Relaxed structures from a DFT study of F in place of O at the 180° domain wall on (100) in polar orthorhombic (Pca21) Hf0.5Zr0.5O2

They can include metastable forms and reference structures, such as a clean host or a free molecule. Learned potentials proposed many of the starting structures, and made any amorphous part.

The defect with the wall at one place (FHf32O127Zr32, charge +1), relaxed in r2SCAN+rVV10:
192
Lattice="5.0629 5.039 0 -5.0629 5.039 0 -0.0854 -0.0874 41.9046" pbc="T T T"
Hf -4.951 4.935 0.16
Hf 0.112 4.935 0.159
O -2.823 5.783 0.581
O 2.24 5.783 0.581
O -1.223 3.429 1.249
O -1.223 8.467 1.249
O 1.293 3.593 1.359
O 1.293 8.632 1.359
O -0.469 0.8 1.919
O -0.469 5.839 1.919
Zr -2.411 4.905 2.438
Zr 2.651 4.905 2.438
Hf 0.077 2.568 2.769
Hf 0.076 7.607 2.769
O -3.096 6.653 3.226
O 1.967 6.654 3.226
O -1.161 3.941 3.849
O 3.902 3.941 3.849
O -3.712 3.93 3.989
O 1.351 3.93 3.989
O -0.586 1.566 4.512
O -0.586 6.605 4.512
Zr -2.443 2.556 5.045
Zr -2.443 7.595 5.046
Hf 0.088 4.896 5.385
Hf 0.088 9.935 5.385
O -3.134 5.873 5.88
O 1.929 5.873 5.879
O -1.17 3.529 6.452
O -1.17 8.568 6.452
O 1.347 3.529 6.617
O 1.347 8.568 6.617
O -0.597 0.859 7.135
O -0.597 5.898 7.136
Zr -2.446 4.906 7.667
Zr 2.617 4.906 7.667
Hf 0.081 2.562 8.001
Hf 0.081 7.601 8.002
O -3.146 6.622 8.513
O 1.917 6.622 8.513
O -1.175 3.926 9.072
O 3.888 3.926 9.072
O -3.721 3.931 9.243
O 1.342 3.931 9.243
O -0.606 1.559 9.76
O -0.606 6.598 9.76
Zr -2.453 2.551 10.286
Zr -2.453 7.59 10.286
Hf 0.076 4.895 10.62
Hf 0.075 9.935 10.621
O -3.154 5.875 11.142
O 1.909 5.875 11.142
O -1.18 3.533 11.695
O -1.18 8.572 11.695
O 1.336 3.524 11.868
O 1.336 8.564 11.868
O -0.613 0.859 12.386
O -0.613 5.898 12.386
Zr -2.458 4.906 12.905
Zr 2.604 4.906 12.906
Hf 0.07 2.561 13.242
Hf 0.07 7.599 13.24
O -3.16 6.62 13.77
O 1.903 6.62 13.769
O -1.186 3.922 14.319
O 3.876 3.921 14.32
O -3.732 3.932 14.492
O 1.33 3.935 14.491
O -0.617 1.556 15.015
O -0.617 6.597 15.016
Zr -2.464 2.551 15.524
Zr -2.466 7.589 15.526
Hf 0.064 4.895 15.864
Hf 0.064 9.926 15.858
O -3.165 5.872 16.395
O 1.902 5.874 16.396
O -1.193 3.534 16.941
O -1.192 8.571 16.948
O 1.324 3.518 17.107
O 1.32 8.556 17.118
O -0.618 0.848 17.645
O -0.614 5.896 17.658
Zr -2.476 4.908 18.146
Zr 2.597 4.908 18.138
Hf 0.061 2.55 18.47
Hf 0.063 7.606 18.499
O -3.161 6.625 19.021
O 1.896 6.623 19.032
O -1.192 3.916 19.551
O 3.865 3.924 19.583
O -3.742 3.943 19.736
O 1.326 3.932 19.698
O -0.61 1.593 20.297
O -0.613 6.605 20.331
Zr -2.479 2.567 20.789
Zr -2.476 7.59 20.789
Hf 0.094 4.849 21.019
Hf -5.013 4.903 21.116
O -3.129 5.853 21.63
O 1.893 5.868 21.619
O -1.222 3.66 22.204
O -1.226 8.6 22.223
O 1.285 3.522 22.301
O 1.276 8.554 22.325
O -0.528 0.848 22.952
F -0.466 5.89 22.957
Zr -2.568 4.895 23.429
Zr 2.551 4.958 23.415
Hf 0.073 2.622 23.736
Hf 0.044 7.767 23.809
O -2.761 6.78 24.109
O 2.15 6.801 24.144
O -1.335 3.837 24.857
O 3.731 3.898 24.894
O -3.899 4.159 24.873
O 1.183 4.164 24.862
O 0.227 1.726 25.572
O 0.073 6.748 25.555
Zr 2.374 2.576 26.044
Zr -2.705 2.586 26.063
Hf -0.17 4.909 26.372
Hf 4.898 4.96 26.4
O -2.153 5.808 26.762
O 2.957 5.851 26.762
O 1.114 3.506 27.436
O 1.102 8.549 27.425
O -1.406 3.555 27.552
O -1.41 8.608 27.56
O 0.472 0.842 28.124
O 0.484 5.888 28.081
Zr -2.699 4.909 28.663
Zr 2.361 4.904 28.662
Hf -0.157 2.578 28.995
Hf -0.161 7.61 28.987
O -2.016 6.646 29.425
O 3.044 6.648 29.425
O -3.966 3.943 30.032
O 1.099 3.95 30.038
O -1.416 3.936 30.186
O 3.645 3.934 30.19
O 0.521 1.576 30.709
O 0.519 6.608 30.698
Zr -2.688 2.562 31.275
Zr 2.377 2.565 31.281
Hf -0.152 4.908 31.613
Hf 4.91 4.909 31.609
O -1.994 5.879 32.07
O 3.068 5.878 32.07
O 1.106 8.574 32.648
O 1.107 3.535 32.652
O -1.409 3.538 32.812
O -1.408 8.578 32.814
O 0.532 0.868 33.329
O 0.534 5.91 33.327
Zr -2.677 4.91 33.897
Zr 2.387 4.911 33.898
Hf -0.146 2.568 34.23
Hf -0.146 7.607 34.23
O -1.985 6.635 34.699
O 3.078 6.635 34.7
O -3.948 3.936 35.272
O 1.115 3.937 35.272
O -1.4 3.94 35.432
O 3.663 3.94 35.433
O 0.536 1.568 35.961
O 0.537 6.607 35.961
Zr -2.67 2.563 36.514
Zr 2.392 2.563 36.514
Hf -0.135 4.903 36.851
Hf 4.928 4.903 36.852
O -1.985 5.87 37.324
O 3.078 5.87 37.324
O 1.125 3.54 37.9
O 1.125 8.579 37.9
O -1.395 3.519 38.032
O -1.395 8.558 38.032
O 0.505 0.838 38.618
O 0.505 5.877 38.617
Zr -2.64 4.902 39.126
Zr 2.422 4.901 39.126
Hf -0.159 2.57 39.461
Hf -0.159 7.609 39.461
O -2.115 6.706 39.91
O 2.948 6.705 39.91
O -3.856 3.85 40.531
O 1.207 3.85 40.531
O -1.312 4.063 40.63
O 3.751 4.063 40.631
O 0.179 1.656 41.267
O 0.179 6.695 41.267
Zr -2.642 2.52 41.738
Zr 2.421 2.52 41.738

The defect with the wall at one place (FHf32O127Zr32, charge +1), relaxed in r2SCAN+rVV10:
192
Lattice="5.0629 5.039 0 -5.0629 5.039 0 -0.0854 -0.0874 41.9046" pbc="T T T"
Hf -4.948 4.938 0.159
Hf 0.115 4.938 0.159
O -2.82 5.785 0.581
O 2.243 5.785 0.581
O -1.22 3.43 1.248
O -1.22 8.469 1.248
O 1.296 3.595 1.359
O 1.296 8.634 1.359
O -0.466 0.801 1.919
O -0.466 5.84 1.919
Zr -2.407 4.904 2.437
Zr 2.656 4.905 2.437
Hf 0.081 2.568 2.768
Hf 0.081 7.608 2.768
O -3.092 6.653 3.225
O 1.971 6.653 3.225
O -1.156 3.94 3.848
O 3.907 3.939 3.848
O -3.707 3.929 3.988
O 1.356 3.929 3.988
O -0.581 1.564 4.511
O -0.581 6.603 4.511
Zr -2.438 2.553 5.045
Zr -2.439 7.592 5.045
Hf 0.093 4.894 5.384
Hf 0.093 9.933 5.384
O -3.129 5.869 5.879
O 1.934 5.869 5.879
O -1.164 3.524 6.451
O -1.164 8.563 6.451
O 1.352 3.524 6.617
O 1.352 8.563 6.617
O -0.593 0.853 7.135
O -0.593 5.892 7.135
Zr -2.44 4.899 7.667
Zr 2.623 4.899 7.666
Hf 0.087 2.556 8.001
Hf 0.087 7.595 8.001
O -3.141 6.614 8.513
O 1.922 6.614 8.513
O -1.17 3.918 9.071
O 3.893 3.918 9.072
O -3.715 3.923 9.243
O 1.348 3.923 9.243
O -0.601 1.55 9.759
O -0.601 6.589 9.759
Zr -2.447 2.54 10.287
Zr -2.447 7.579 10.287
Hf 0.081 4.886 10.62
Hf 0.081 9.925 10.621
O -3.148 5.865 11.143
O 1.914 5.865 11.143
O -1.174 3.521 11.694
O -1.174 8.56 11.695
O 1.342 3.513 11.868
O 1.342 8.552 11.869
O -0.609 0.847 12.386
O -0.608 5.886 12.386
Zr -2.452 4.892 12.906
Zr 2.61 4.892 12.907
Hf 0.076 2.548 13.242
Hf 0.075 7.585 13.241
O -3.156 6.604 13.771
O 1.907 6.604 13.77
O -1.181 3.906 14.319
O 3.882 3.905 14.322
O -3.726 3.916 14.495
O 1.336 3.918 14.494
O -0.613 1.538 15.014
O -0.613 6.581 15.015
Zr -2.458 2.533 15.526
Zr -2.46 7.571 15.528
Hf 0.068 4.878 15.864
Hf 0.069 9.909 15.86
O -3.163 5.856 16.399
O 1.905 5.857 16.399
O -1.187 3.516 16.938
O -1.187 8.55 16.952
O 1.33 3.502 17.112
O 1.325 8.539 17.125
O -0.62 0.831 17.64
O -0.613 5.878 17.655
Zr 2.601 4.888 18.141
Zr -2.469 4.888 18.15
Hf 0.064 2.528 18.469
Hf 0.066 7.584 18.503
O -3.163 6.6 19.025
O 1.893 6.595 19.038
O -1.187 3.891 19.547
O 3.869 3.904 19.591
O 1.329 3.907 19.711
O -3.736 3.916 19.753
O -0.614 1.557 20.28
O -0.625 6.573 20.316
Zr -2.47 2.54 20.794
Zr -2.476 7.564 20.792
Hf 0.094 4.828 21.025
Hf 0.049 9.917 21.124
O 1.861 5.87 21.647
O -3.148 5.851 21.654
O -1.211 3.619 22.19
O -1.21 8.538 22.238
O 1.295 3.527 22.332
O 1.294 8.552 22.364
O -0.629 0.853 22.898
F -0.587 5.906 22.926
Zr 2.561 4.917 23.426
Zr -2.565 4.865 23.45
Hf 0.048 2.572 23.755
Hf 0.047 7.713 23.838
O -3.124 6.663 24.209
O 1.888 6.667 24.241
O -1.242 3.931 24.796
O -3.804 3.98 24.94
O 1.277 3.963 24.928
O 3.824 3.954 24.858
O -0.555 6.635 25.53
O -0.516 1.641 25.576
Zr -2.495 2.547 26.069
Zr 2.536 2.556 26.061
Hf -5.016 4.913 26.417
Hf 0.072 4.883 26.379
O -2.915 5.744 26.743
O 2.206 5.735 26.742
O 1.185 3.34 27.508
O -1.325 3.676 27.487
O 1.187 8.377 27.496
O -1.33 8.688 27.5
O 0.142 0.736 28.242
O 0.178 5.781 28.204
Zr -2.716 4.908 28.677
Zr 2.357 4.908 28.683
Hf -0.166 2.584 29.007
Hf -0.16 7.609 28.997
O -2.13 6.705 29.37
O 2.925 6.718 29.371
O -3.956 3.987 30.065
O 1.107 3.99 30.068
O -1.41 3.938 30.178
O 3.653 3.933 30.181
O 0.474 1.622 30.736
O 0.473 6.656 30.733
Zr -2.7 2.584 31.279
Zr 2.365 2.583 31.279
Hf -0.157 4.922 31.614
Hf 4.905 4.921 31.611
O -2.019 5.881 32.048
O 3.043 5.881 32.046
O 1.104 3.545 32.663
O 1.102 8.585 32.661
O -1.412 3.553 32.809
O -1.412 8.593 32.81
O 0.518 0.875 33.334
O 0.52 5.915 33.335
Zr -2.683 4.922 33.896
Zr 2.381 4.922 33.896
Hf -0.149 2.582 34.231
Hf -0.149 7.621 34.231
O -1.994 6.65 34.691
O 3.069 6.65 34.691
O -3.949 3.949 35.276
O 1.114 3.95 35.276
O -1.402 3.952 35.43
O 3.661 3.952 35.431
O 0.53 1.581 35.962
O 0.53 6.62 35.963
Zr -2.672 2.572 36.512
Zr 2.391 2.572 36.512
Hf -0.136 4.913 36.851
Hf 4.927 4.913 36.851
O -1.988 5.878 37.321
O 3.075 5.878 37.321
O 1.125 3.548 37.9
O 1.125 8.587 37.9
O -1.395 3.527 38.031
O -1.395 8.566 38.031
O 0.504 0.845 38.618
O 0.504 5.884 38.618
Zr -2.64 4.907 39.125
Zr 2.423 4.907 39.125
Hf -0.159 2.577 39.46
Hf -0.159 7.615 39.46
O -2.113 6.711 39.909
O 2.95 6.711 39.909
O -3.854 3.854 40.531
O 1.209 3.854 40.531
O -1.311 4.068 40.63
O 3.752 4.068 40.63
O 0.182 1.66 41.267
O 0.182 6.699 41.267
Zr -2.64 2.523 41.738
Zr 2.423 2.523 41.738

The defect with the wall at one place (FHf32O127Zr32, charge +1), relaxed in r2SCAN+rVV10:
192
Lattice="5.0629 5.039 0 -5.0629 5.039 0 -0.0854 -0.0874 41.9046" pbc="T T T"
Hf -4.951 4.934 0.159
Hf 0.112 4.933 0.159
O -2.823 5.782 0.58
O 2.239 5.781 0.58
O -1.222 3.428 1.248
O -1.222 8.467 1.248
O 1.294 3.591 1.359
O 1.294 8.631 1.359
O -0.469 0.799 1.919
O -0.468 5.838 1.919
Zr -2.41 4.903 2.437
Zr 2.652 4.903 2.437
Hf 0.078 2.566 2.769
Hf 0.078 7.605 2.769
O -3.094 6.651 3.226
O 1.969 6.651 3.226
O -1.159 3.939 3.849
O 3.904 3.939 3.849
O -3.71 3.928 3.989
O 1.353 3.928 3.989
O -0.584 1.564 4.513
O -0.584 6.603 4.513
Zr -2.441 2.554 5.046
Zr -2.441 7.593 5.046
Hf 0.091 4.894 5.385
Hf 0.091 9.933 5.385
O -3.131 5.871 5.88
O 1.932 5.871 5.88
O -1.167 3.526 6.452
O -1.167 8.565 6.453
O 1.35 3.527 6.619
O 1.35 8.566 6.619
O -0.594 0.856 7.137
O -0.594 5.895 7.137
Zr -2.442 4.903 7.668
Zr 2.621 4.903 7.668
Hf 0.085 2.559 8.002
Hf 0.085 7.598 8.003
O -3.142 6.619 8.515
O 1.921 6.619 8.515
O -1.171 3.923 9.073
O 3.892 3.923 9.073
O -3.716 3.928 9.245
O 1.347 3.928 9.245
O -0.601 1.555 9.761
O -0.601 6.594 9.761
Zr -2.447 2.548 10.289
Zr -2.447 7.587 10.288
Hf 0.081 4.892 10.622
Hf 0.081 9.931 10.623
O -3.148 5.872 11.145
O 1.914 5.872 11.145
O -1.174 3.529 11.696
O -1.174 8.568 11.697
O 1.342 3.521 11.871
O 1.343 8.561 11.871
O -0.607 0.856 12.388
O -0.607 5.895 12.388
Zr -2.451 4.902 12.908
Zr 2.611 4.902 12.909
Hf 0.077 2.557 13.244
Hf 0.077 7.595 13.243
O -3.153 6.615 13.774
O 1.909 6.615 13.773
O -1.178 3.918 14.32
O 3.884 3.917 14.324
O -3.724 3.927 14.497
O 1.338 3.929 14.496
O -0.61 1.55 15.016
O -0.61 6.593 15.017
Zr -2.455 2.546 15.529
Zr -2.457 7.584 15.531
Hf 0.072 4.891 15.866
Hf 0.073 9.922 15.862
O -3.159 5.87 16.401
O 1.908 5.872 16.402
O -1.183 3.53 16.94
O -1.183 8.565 16.954
O 1.335 3.518 17.115
O 1.33 8.555 17.129
O -0.616 0.846 17.641
O -0.609 5.894 17.656
Zr 2.606 4.905 18.144
Zr -2.464 4.904 18.153
Hf 0.069 2.543 18.47
Hf 0.071 7.6 18.505
O -3.159 6.616 19.029
O 1.897 6.611 19.041
O -1.18 3.909 19.548
O 3.876 3.923 19.594
O 1.335 3.923 19.716
O -3.729 3.932 19.759
O -0.613 1.573 20.274
O -0.624 6.59 20.313
Zr -2.461 2.558 20.797
Zr -2.469 7.584 20.794
Hf 0.098 4.848 21.028
Hf -5.009 4.898 21.125
O 1.86 5.894 21.65
O -3.147 5.877 21.661
O -1.205 3.64 22.191
O -1.203 8.557 22.242
O 1.302 3.551 22.343
O 1.301 8.577 22.375
O -0.639 0.886 22.879
F -0.592 5.939 22.908
Zr 2.564 4.943 23.428
Zr -2.56 4.889 23.456
Hf 0.049 2.593 23.759
Hf 0.052 7.738 23.843
O -3.154 6.662 24.235
O 1.865 6.668 24.258
O -1.224 3.976 24.795
O 3.843 4.004 24.858
O -3.784 3.982 24.97
O 1.293 3.963 24.959
O -0.608 1.625 25.526
O -0.634 6.635 25.477
Zr -2.477 2.579 26.08
Zr 2.56 2.597 26.071
Hf 0.048 4.932 26.397
Hf -5.032 4.956 26.442
O -3.148 5.879 26.848
O 1.929 5.87 26.843
O -1.224 3.587 27.439
O -1.23 8.615 27.455
O 1.283 3.542 27.561
O 1.287 8.578 27.556
O -0.541 0.857 28.207
O -0.525 5.893 28.179
Zr -2.5 4.942 28.684
Zr 2.552 4.937 28.695
Hf 0.08 2.62 29.018
Hf 0.076 7.652 29.01
O -2.878 6.8 29.361
O 2.171 6.799 29.36
O -1.317 3.835 30.114
O 3.744 3.838 30.119
O -3.865 4.165 30.129
O 1.196 4.163 30.136
O 0.181 1.726 30.85
O 0.166 6.763 30.847
Zr -2.707 2.586 31.296
Zr 2.362 2.584 31.3
Hf -0.155 4.924 31.625
Hf 4.91 4.925 31.62
O -2.125 5.821 31.997
O 2.939 5.825 31.993
O 1.118 3.507 32.692
O 1.116 8.546 32.69
O -1.401 3.557 32.801
O -1.4 8.598 32.802
O 0.481 0.833 33.363
O 0.482 5.874 33.362
Zr -2.69 4.905 33.898
Zr 2.374 4.905 33.897
Hf -0.15 2.572 34.231
Hf -0.151 7.612 34.232
O -2.014 6.65 34.67
O 3.048 6.65 34.67
O -3.951 3.942 35.287
O 1.113 3.943 35.287
O -1.403 3.939 35.427
O 3.659 3.939 35.428
O 0.519 1.577 35.968
O 0.519 6.616 35.968
Zr -2.676 2.563 36.511
Zr 2.386 2.563 36.511
Hf -0.138 4.902 36.852
Hf 4.925 4.902 36.852
O -1.996 5.865 37.313
O 3.067 5.865 37.313
O 1.124 3.537 37.904
O 1.124 8.576 37.904
O -1.397 3.518 38.029
O -1.397 8.557 38.029
O 0.497 0.834 38.619
O 0.497 5.873 38.619
Zr -2.643 4.899 39.124
Zr 2.42 4.9 39.124
Hf -0.161 2.569 39.46
Hf -0.161 7.608 39.46
O -2.119 6.705 39.905
O 2.944 6.705 39.907
O -3.857 3.849 40.531
O 1.206 3.849 40.531
O -1.313 4.062 40.629
O 3.75 4.062 40.629
O 0.176 1.655 41.267
O 0.173 6.694 41.268
Zr -2.642 2.519 41.738
Zr 2.422 2.518 41.737
